Relaxed structures from a DFT study of Fe on W's site at the stacking fault on (110) in WSi2 (I4/mmm)

They can include metastable forms and reference structures, such as a clean host or a free molecule. Learned potentials proposed many of the starting structures, and made any amorphous part.

A guest at one site (FeSi88W43, net moment 1.9 μB), relaxed in r2SCAN:
132
Lattice="9.0289 0 0 4.4602 7.8503 0 -2.2572 0 24.9182" pbc="T T T"
Si 1.114 0.648 1.167
Si 5.59 0.666 1.167
Fe 3.372 1.963 1.166
W 7.887 1.963 1.168
Si 5.63 3.277 1.167
Si 10.183 3.258 1.167
Si 3.341 4.531 1.167
Si 7.862 4.576 1.167
W 5.602 5.888 1.168
W 10.117 5.888 1.167
Si 7.864 7.244 1.167
Si 12.371 7.2 1.167
W 0.011 0.006 3.429
Si 2.281 1.328 3.398
Si 6.769 1.311 3.438
Si 4.463 2.597 3.398
Si 9.004 2.614 3.438
W 2.228 3.929 3.441
W 6.734 3.919 3.429
Si 4.484 5.237 3.438
Si 8.999 5.237 3.428
Si 6.72 6.538 3.438
Si 11.235 6.538 3.428
W 8.977 7.847 3.441
Si 1.115 0.648 5.695
Si 5.625 0.649 5.705
W 3.372 1.962 5.71
W 7.887 1.962 5.709
Si 5.63 3.276 5.694
Si 10.149 3.276 5.705
Si 3.343 4.57 5.705
Si 7.853 4.57 5.701
W 5.603 5.888 5.709
W 10.117 5.888 5.699
Si 7.862 7.205 5.705
Si 12.381 7.205 5.7
W 0.001 0 7.978
Si 2.262 1.313 7.973
Si 6.774 1.312 7.974
Si 4.483 2.611 7.973
Si 9 2.612 7.974
W 2.229 3.926 7.982
W 6.744 3.924 7.978
Si 4.49 5.237 7.975
Si 9.005 5.237 7.972
Si 6.716 6.537 7.975
Si 11.229 6.537 7.972
W 8.976 7.847 7.982
Si 1.141 0.646 10.241
Si 5.655 0.646 10.24
W 3.372 1.962 10.237
W 7.888 1.963 10.236
Si 1.09 3.279 10.24
Si 5.604 3.278 10.24
Si 3.37 4.571 10.24
Si 7.885 4.571 10.24
W 5.603 5.888 10.236
W 10.117 5.887 10.237
Si 3.32 7.204 10.239
Si 7.835 7.204 10.24
Si 3.398 0.646 12.47
Si 7.912 0.646 12.47
W 1.114 1.963 12.475
W 5.629 1.962 12.475
Si 3.346 3.279 12.47
Si 7.861 3.279 12.469
Si 5.628 4.572 12.47
Si 10.143 4.571 12.47
W 3.345 5.888 12.474
W 7.859 5.888 12.475
Si 5.576 7.204 12.47
Si 10.091 7.204 12.469
W 2.257 0.001 14.729
W 6.772 0 14.73
Si 0.002 1.313 14.736
Si 4.517 1.313 14.736
Si 2.227 2.613 14.736
Si 6.742 2.613 14.736
W 4.487 3.926 14.73
W 9.002 3.926 14.729
Si 2.232 5.238 14.736
Si 6.747 5.238 14.737
Si 4.457 6.538 14.736
Si 8.972 6.538 14.737
Si -1.147 0.647 17.008
Si 3.368 0.647 17.009
W 1.115 1.963 17.001
W 5.629 1.963 17.001
Si 3.376 3.279 17.008
Si 7.891 3.279 17.008
Si 1.083 4.572 17.009
Si 5.597 4.571 17.009
W 3.345 5.888 17.001
W 7.859 5.888 17.001
Si 5.607 7.204 17.008
Si 10.121 7.205 17.009
W 6.773 0.001 19.279
Si 0.004 1.316 19.281
Si 4.517 1.315 19.278
Si 2.226 2.609 19.281
Si 6.742 2.61 19.279
W 4.486 3.925 19.279
W 9.001 3.927 19.275
Si 2.232 5.24 19.278
Si 6.747 5.24 19.281
Si 4.458 6.536 19.279
Si 8.972 6.536 19.281
W 6.719 7.849 19.275
Si 3.371 0.651 21.548
W 1.115 1.963 21.548
W 5.629 1.963 21.549
Si 7.887 3.274 21.548
Si 1.089 4.573 21.548
W 3.345 5.888 21.549
Si 5.601 7.204 21.548
Si -1.14 0.651 21.558
Si 3.37 3.275 21.558
Si 5.599 4.572 21.552
W 7.859 5.888 21.558
Si 10.121 7.204 21.552
W 6.782 0.006 23.826
Si 4.511 1.311 23.815
Si 6.748 2.614 23.815
W 4.476 3.919 23.826
W 8.999 3.929 23.813
Si 2.226 5.237 23.815
Si 6.74 5.237 23.825
Si 4.464 6.538 23.815
Si 8.978 6.539 23.824
W 6.72 7.846 23.813
Si 0.022 1.327 23.855
Si 2.208 2.599 23.855

A guest at one site (FeSi88W43, net moment 1.7 μB), relaxed in r2SCAN:
132
Lattice="9.0289 0 0 4.4602 7.8503 0 -2.2572 0 24.9182" pbc="T T T"
Si 1.114 0.648 1.172
Si 5.628 0.648 1.172
W 3.372 1.963 1.173
W 7.887 1.963 1.173
Si 5.631 3.277 1.172
Si 10.145 3.277 1.172
Si 3.344 4.573 1.171
Si 7.858 4.573 1.173
W 5.602 5.888 1.173
W 10.117 5.888 1.174
Si 7.861 7.202 1.172
Si 12.376 7.202 1.173
W 0.002 0.001 3.45
Si 2.261 1.316 3.447
Si 6.774 1.315 3.443
Si 4.483 2.609 3.447
Si 8.999 2.61 3.444
W 2.229 3.927 3.447
W 6.743 3.924 3.45
Si 4.489 5.239 3.443
Si 9.003 5.24 3.445
Si 6.716 6.536 3.444
Si 11.231 6.535 3.445
W 8.976 7.849 3.447
Si 1.115 0.649 5.725
Si 5.628 0.648 5.711
W 3.373 1.962 5.73
W 7.887 1.962 5.722
Si 5.63 3.275 5.725
Si 10.146 3.276 5.711
Si 3.344 4.57 5.71
Si 7.854 4.569 5.717
W 5.603 5.887 5.722
W 10.117 5.887 5.731
Si 7.861 7.204 5.709
Si 12.38 7.206 5.717
W 0.01 0.008 8
Si 2.275 1.325 8.027
Si 6.776 1.31 7.985
Si 4.47 2.599 8.026
Si 8.998 2.613 7.986
W 2.223 3.925 7.997
W 6.734 3.914 8.001
Si 4.485 5.237 7.975
Si 8.995 5.231 7.985
Si 6.72 6.537 7.974
Si 11.239 6.543 7.985
W 8.982 7.849 7.997
Si 5.643 0.651 10.239
Fe 3.373 1.963 10.195
Si 1.102 3.273 10.24
Si 3.379 4.542 10.215
Si 7.88 4.573 10.243
W 5.603 5.888 10.23
W 10.118 5.887 10.244
Si 3.325 7.202 10.243
Si 7.826 7.234 10.214
Si 1.175 0.651 10.26
W 7.888 1.963 10.255
Si 5.571 3.274 10.26
Si 3.379 0.691 12.428
Si 3.365 3.234 12.427
Si 7.922 0.627 12.466
W 1.124 1.951 12.468
W 5.62 1.974 12.467
Si 7.851 3.298 12.466
Si 5.625 4.569 12.469
Si 10.149 4.561 12.464
W 3.345 5.862 12.46
W 7.859 5.914 12.46
Si 5.581 7.207 12.469
Si 10.085 7.215 12.464
W 2.253 0.004 14.72
Si -0.002 1.316 14.73
Si 4.513 1.309 14.726
Si 2.231 2.616 14.725
Si 6.746 2.61 14.73
W 4.492 3.923 14.719
W 9.001 3.928 14.711
Si 2.235 5.234 14.724
Si 6.747 5.244 14.725
Si 4.457 6.533 14.725
Si 8.969 6.543 14.724
W 11.233 7.848 14.711
Si -1.147 0.645 17.001
Si 3.367 0.647 17
W 1.114 1.965 16.99
W 5.63 1.961 16.99
Si 3.377 3.279 17
Si 7.891 3.281 17.001
Si 1.084 4.573 17.001
Si 5.597 4.572 16.998
W 3.344 5.888 16.992
W 7.86 5.887 16.992
Si 5.607 7.204 16.998
Si 10.12 7.204 17.001
W 2.257 0.001 19.268
W 6.771 0 19.269
Si 0.002 1.316 19.272
Si 4.517 1.315 19.272
Si 2.228 2.611 19.272
Si 6.742 2.61 19.272
W 4.487 3.925 19.268
W 9.002 3.926 19.269
Si 2.232 5.24 19.272
Si 6.747 5.24 19.272
Si 4.458 6.536 19.272
Si 8.972 6.536 19.273
Si -1.144 0.649 21.545
Si 3.37 0.648 21.545
W 1.115 1.963 21.542
W 5.629 1.963 21.543
Si 3.374 3.277 21.545
Si 7.888 3.277 21.545
Si 1.086 4.574 21.545
Si 5.601 4.574 21.545
W 3.345 5.888 21.543
W 7.859 5.888 21.543
Si 5.604 7.203 21.545
Si 10.118 7.203 21.545
W 2.257 0 23.817
W 6.771 0 23.817
Si 0.002 1.315 23.818
Si 4.516 1.315 23.817
Si 2.228 2.611 23.817
Si 6.743 2.611 23.817
W 4.487 3.925 23.818
W 9.002 3.925 23.817
Si 2.232 5.24 23.818
Si 6.746 5.24 23.818
Si 4.458 6.536 23.817
Si 8.973 6.536 23.818

A guest at one site (FeSi88W43, net moment 2 μB), relaxed in r2SCAN:
132
Lattice="9.0289 0 0 4.4602 7.8503 0 -2.2572 0 24.9182" pbc="T T T"
Si 1.113 0.648 1.17
Si 5.628 0.648 1.17
W 3.372 1.962 1.173
W 7.885 1.965 1.169
Si 5.631 3.277 1.172
Si 10.145 3.277 1.169
Si 3.344 4.573 1.17
Si 7.858 4.573 1.172
W 5.604 5.886 1.169
W 10.117 5.888 1.173
Si 7.861 7.202 1.17
Si 12.376 7.203 1.17
W 0 0 3.438
W 4.515 0 3.444
Si 2.256 1.313 3.447
Si 6.773 1.312 3.438
Si 4.484 2.609 3.444
Si 9.002 2.61 3.438
W 2.23 3.925 3.443
Si 4.487 5.24 3.438
Si 9.006 5.241 3.444
Si 6.716 6.538 3.438
Si 11.233 6.537 3.448
W 6.745 3.925 3.452
Si 1.093 0.637 5.731
Si 5.63 0.65 5.708
W 3.364 1.955 5.723
W 7.886 1.967 5.71
Si 5.63 3.275 5.717
Si 10.144 3.277 5.707
Si 3.346 4.573 5.707
Si 7.86 4.575 5.717
W 5.604 5.883 5.71
W 10.125 5.894 5.723
Si 7.859 7.2 5.708
Si 12.397 7.213 5.73
Fe 4.46 7.849 7.906
Si 2.251 1.307 7.979
Si 6.818 1.288 7.978
Si 4.487 2.616 7.981
Si 9.001 2.566 7.978
W 2.23 3.924 7.98
W 6.745 3.924 7.996
Si 9.002 5.234 7.981
Si 4.489 5.283 7.978
Si 11.239 6.542 7.979
Si 6.672 6.561 7.977
W 8.974 7.849 7.992
Si 1.092 0.646 10.207
Si 5.669 0.645 10.242
W 3.357 1.955 10.233
W 7.904 1.964 10.247
Si 1.088 3.271 10.243
Si 5.589 3.281 10.237
Si 3.373 4.579 10.244
Si 7.901 4.569 10.237
W 5.586 5.886 10.247
W 10.134 5.895 10.233
Si 3.368 7.204 10.207
Si 7.82 7.205 10.241
Si 3.395 0.646 12.465
Si 7.913 0.639 12.468
W 1.112 1.968 12.478
W 5.624 1.963 12.47
Si 3.344 3.279 12.468
Si 7.856 3.28 12.472
Si 5.633 4.57 12.473
Si 10.145 4.572 12.468
W 3.347 5.883 12.479
W 7.864 5.887 12.469
Si 5.575 7.211 12.467
Si 10.093 7.205 12.465
W 2.259 0 14.727
W 6.77 0.001 14.727
Si 0.001 1.313 14.733
Si 4.515 1.313 14.731
Si 2.226 2.614 14.731
Si 6.74 2.613 14.733
W 4.489 3.926 14.728
W 9.001 3.926 14.728
Si 2.234 5.238 14.731
Si 6.748 5.238 14.733
Si 4.458 6.539 14.733
Si 8.973 6.538 14.731
Si -1.147 0.647 17.004
Si 3.368 0.647 17.005
W 1.115 1.962 16.998
W 5.629 1.962 16.999
Si 3.376 3.279 17.004
Si 7.891 3.279 17.004
Si 1.083 4.572 17.004
Si 5.598 4.572 17.004
W 3.345 5.888 16.998
W 7.859 5.888 16.999
Si 5.606 7.204 17.004
Si 10.12 7.204 17.004
W 2.257 0 19.273
W 6.772 0 19.273
Si 0.002 1.315 19.275
Si 4.517 1.315 19.275
Si 2.228 2.61 19.275
Si 6.742 2.61 19.275
W 4.487 3.925 19.273
W 9.002 3.925 19.273
Si 2.232 5.24 19.275
Si 6.747 5.24 19.275
Si 4.458 6.536 19.275
Si 8.972 6.535 19.275
Si -1.144 0.648 21.546
Si 3.371 0.648 21.546
W 1.115 1.963 21.546
W 5.63 1.963 21.545
Si 3.374 3.277 21.547
Si 7.888 3.277 21.546
Si 1.086 4.574 21.546
Si 5.601 4.574 21.547
W 3.345 5.888 21.545
W 7.859 5.888 21.546
Si 5.604 7.202 21.546
Si 10.118 7.202 21.547
W 2.257 0 23.817
W 6.771 0 23.816
Si 0.002 1.315 23.817
Si 4.516 1.315 23.818
Si 2.228 2.611 23.818
Si 6.743 2.611 23.817
W 4.487 3.925 23.817
W 9.002 3.925 23.817
Si 2.232 5.24 23.817
Si 6.746 5.24 23.818
Si 4.459 6.536 23.817
Si 8.973 6.536 23.817

A guest at one site (FeSi88W43, net moment 1.9 μB), relaxed in r2SCAN:
132
Lattice="9.0289 0 0 4.4602 7.8503 0 -2.2572 0 24.9182" pbc="T T T"
Si 1.117 0.65 1.18
Si 5.629 0.651 1.17
W 3.372 1.963 1.172
W 7.886 1.963 1.173
Si 5.627 3.275 1.18
Si 10.145 3.274 1.17
Si 3.347 4.572 1.169
Si 7.856 4.572 1.174
W 5.602 5.888 1.173
W 10.117 5.888 1.183
Si 7.858 7.203 1.17
Si 12.378 7.204 1.174
Si 6.769 1.311 3.437
Si 9.004 2.614 3.438
W 2.228 3.929 3.438
Si 4.485 5.238 3.438
Si 8.998 5.237 3.447
Si 6.72 6.537 3.439
Si 11.235 6.539 3.447
W 8.977 7.846 3.439
W 0.01 0.007 3.451
Si 2.28 1.327 3.476
Si 4.465 2.598 3.476
W 6.734 3.919 3.451
Si 1.111 0.647 5.71
Si 5.586 0.665 5.706
Fe 3.372 1.962 5.711
W 7.887 1.962 5.715
Si 5.635 3.278 5.71
Si 10.188 3.26 5.706
Si 3.338 4.529 5.707
Si 7.859 4.574 5.708
W 5.603 5.888 5.714
W 10.117 5.888 5.714
Si 7.868 7.246 5.707
Si 12.375 7.201 5.708
Si 2.285 1.325 7.937
Si 4.46 2.599 7.937
W 0.009 0.005 7.974
Si 6.769 1.308 7.978
Si 9.005 2.616 7.978
W 2.231 3.927 7.987
W 6.735 3.919 7.974
Si 4.484 5.234 7.978
Si 8.998 5.234 7.969
Si 6.721 6.541 7.978
Si 11.236 6.54 7.969
W 8.974 7.847 7.987
Si 1.147 0.65 10.229
Si 5.656 0.647 10.24
W 3.372 1.962 10.24
W 7.888 1.963 10.231
Si 1.09 3.277 10.24
Si 5.598 3.275 10.228
Si 3.373 4.57 10.239
Si 7.883 4.57 10.237
W 5.603 5.888 10.233
W 10.117 5.887 10.223
Si 3.322 7.205 10.236
Si 7.833 7.204 10.239
Si 3.399 0.647 12.466
Si 7.912 0.647 12.466
W 1.113 1.964 12.472
W 5.631 1.961 12.47
Si 3.345 3.279 12.466
Si 7.861 3.278 12.466
Si 5.629 4.569 12.464
Si 10.141 4.574 12.467
W 3.343 5.889 12.47
W 7.861 5.887 12.472
Si 5.575 7.207 12.464
Si 10.092 7.201 12.466
W 2.257 0 14.725
W 6.772 0.001 14.727
Si 0.002 1.313 14.733
Si 4.517 1.313 14.732
Si 2.228 2.613 14.732
Si 6.742 2.613 14.732
W 4.488 3.926 14.725
W 9.002 3.926 14.727
Si 2.233 5.238 14.733
Si 6.747 5.238 14.732
Si 4.457 6.538 14.732
Si 8.972 6.538 14.733
Si -1.147 0.646 17.005
Si 3.368 0.647 17.005
W 1.115 1.962 16.998
W 5.629 1.963 16.998
Si 3.377 3.279 17.005
Si 7.891 3.279 17.005
Si 1.083 4.572 17.005
Si 5.598 4.572 17.005
W 3.345 5.888 16.998
W 7.859 5.888 16.998
Si 5.606 7.204 17.004
Si 10.121 7.204 17.005
W 2.257 0 19.273
W 6.771 0 19.274
Si 0.002 1.315 19.277
Si 4.517 1.315 19.276
Si 2.228 2.61 19.276
Si 6.742 2.61 19.276
W 4.487 3.925 19.274
W 9.002 3.925 19.273
Si 2.232 5.24 19.276
Si 6.747 5.24 19.277
Si 4.458 6.535 19.276
Si 8.972 6.535 19.277
Si -1.144 0.648 21.548
Si 3.371 0.648 21.548
W 1.115 1.963 21.546
W 5.629 1.963 21.547
Si 3.374 3.277 21.548
Si 7.888 3.277 21.549
Si 1.086 4.574 21.548
Si 5.6 4.573 21.549
W 3.345 5.888 21.547
W 7.859 5.888 21.547
Si 5.604 7.202 21.549
Si 10.119 7.203 21.549
W 6.773 0.001 23.822
Si 0.003 1.316 23.821
Si 4.516 1.315 23.819
Si 2.227 2.61 23.821
Si 6.743 2.611 23.819
W 4.486 3.925 23.822
W 9 3.927 23.818
Si 2.231 5.24 23.819
Si 6.746 5.24 23.822
Si 4.459 6.536 23.819
Si 8.973 6.536 23.822
W 6.718 7.848 23.817

A guest at one site (FeSi88W43, net moment 1.9 μB), relaxed in r2SCAN:
132
Lattice="9.0289 0 0 4.4602 7.8503 0 -2.2572 0 24.9182" pbc="T T T"
Si 5.607 0.635 1.128
Si 7.882 7.214 1.128
Si 1.119 0.651 1.168
W 3.37 1.966 1.17
W 7.876 1.956 1.158
Si 5.626 3.274 1.168
Si 10.14 3.274 1.158
Si 3.349 4.576 1.158
Si 7.864 4.576 1.168
W 5.613 5.894 1.158
W 10.119 5.884 1.17
Si 12.37 7.199 1.168
W 0 0 3.435
W 4.514 -0.001 3.436
Si 2.259 1.312 3.435
Si 6.77 1.312 3.425
Si 4.488 2.609 3.436
Si 8.997 2.608 3.431
W 2.23 3.925 3.425
W 6.745 3.925 3.435
Si 4.492 5.241 3.431
Si 9.002 5.241 3.436
Si 6.719 6.537 3.425
Si 11.23 6.538 3.436
Si 1.111 0.646 5.704
Si 5.624 0.645 5.702
W 3.372 1.964 5.712
W 7.886 1.962 5.708
Si 5.634 3.278 5.704
Si 10.149 3.278 5.701
Si 3.341 4.571 5.701
Si 7.856 4.571 5.704
W 5.604 5.888 5.708
W 10.119 5.885 5.712
Si 7.866 7.204 5.702
Si 12.379 7.203 5.704
Si 2.261 1.312 7.975
Si 6.775 1.312 7.975
Si 4.485 2.612 7.975
Si 8.999 2.612 7.974
W 2.23 3.924 7.982
W 6.745 3.924 7.982
Si 4.491 5.237 7.974
Si 9.005 5.237 7.975
Si 6.716 6.537 7.975
Si 11.229 6.537 7.975
W 4.46 7.849 7.982
W 8.975 7.849 7.983
Si 1.142 0.646 10.242
Si 5.655 0.646 10.242
W 3.373 1.962 10.237
W 7.888 1.963 10.237
Si 1.09 3.279 10.241
Si 5.604 3.279 10.242
Si 3.371 4.571 10.241
Si 7.886 4.571 10.242
W 5.603 5.888 10.237
W 10.117 5.888 10.238
Si 3.32 7.204 10.242
Si 7.835 7.204 10.241
Si 3.397 0.646 12.472
Si 7.912 0.646 12.471
W 1.114 1.963 12.475
W 5.629 1.963 12.476
Si 3.346 3.279 12.471
Si 7.861 3.279 12.472
Si 5.628 4.572 12.471
Si 10.142 4.571 12.472
W 3.344 5.888 12.476
W 7.859 5.888 12.475
Si 5.576 7.204 12.471
Si 10.09 7.204 12.471
W 2.257 0.001 14.73
W 6.772 0.001 14.73
Si 0.002 1.313 14.737
Si 4.516 1.313 14.737
Si 2.227 2.613 14.737
Si 6.741 2.613 14.739
W 4.487 3.926 14.73
W 9.001 3.926 14.731
Si 2.232 5.239 14.738
Si 6.747 5.238 14.737
Si 4.457 6.539 14.737
Si 8.971 6.538 14.738
Si -1.147 0.647 17.009
Si 3.366 0.646 17.011
W 1.113 1.965 17.001
W 5.628 1.963 17.005
Si 3.376 3.279 17.009
Si 7.891 3.28 17.012
Si 1.083 4.572 17.012
Si 5.598 4.572 17.009
W 3.346 5.889 17.005
W 7.86 5.886 17.001
Si 5.608 7.206 17.011
Si 10.12 7.205 17.009
W 2.257 0.001 19.277
W 6.771 0 19.278
Si 0.002 1.313 19.277
Si 4.513 1.313 19.288
Si 2.23 2.61 19.277
Si 6.739 2.609 19.282
W 4.487 3.925 19.278
W 9.002 3.926 19.288
Si 2.235 5.242 19.282
Si 6.744 5.242 19.277
Si 4.462 6.538 19.288
Si 8.972 6.539 19.277
Si -1.139 0.652 21.545
W 1.113 1.967 21.543
Si 3.368 3.275 21.545
Si 5.606 4.576 21.545
W 7.862 5.884 21.543
Si 10.113 7.199 21.545
Si 3.35 0.636 21.584
W 5.619 1.956 21.555
Si 7.883 3.274 21.555
Si 1.092 4.577 21.555
W 3.356 5.894 21.555
Si 5.625 7.215 21.585
Fe 2.257 0 23.816
W 6.772 0 23.816
Si 0.04 1.296 23.816
Si 4.515 1.314 23.816
Si 2.226 2.569 23.815
Si 6.747 2.613 23.816
W 4.487 3.925 23.816
W 9.002 3.925 23.816
Si 2.228 5.237 23.816
Si 6.749 5.282 23.816
Si 4.46 6.536 23.815
Si 8.935 6.554 23.815
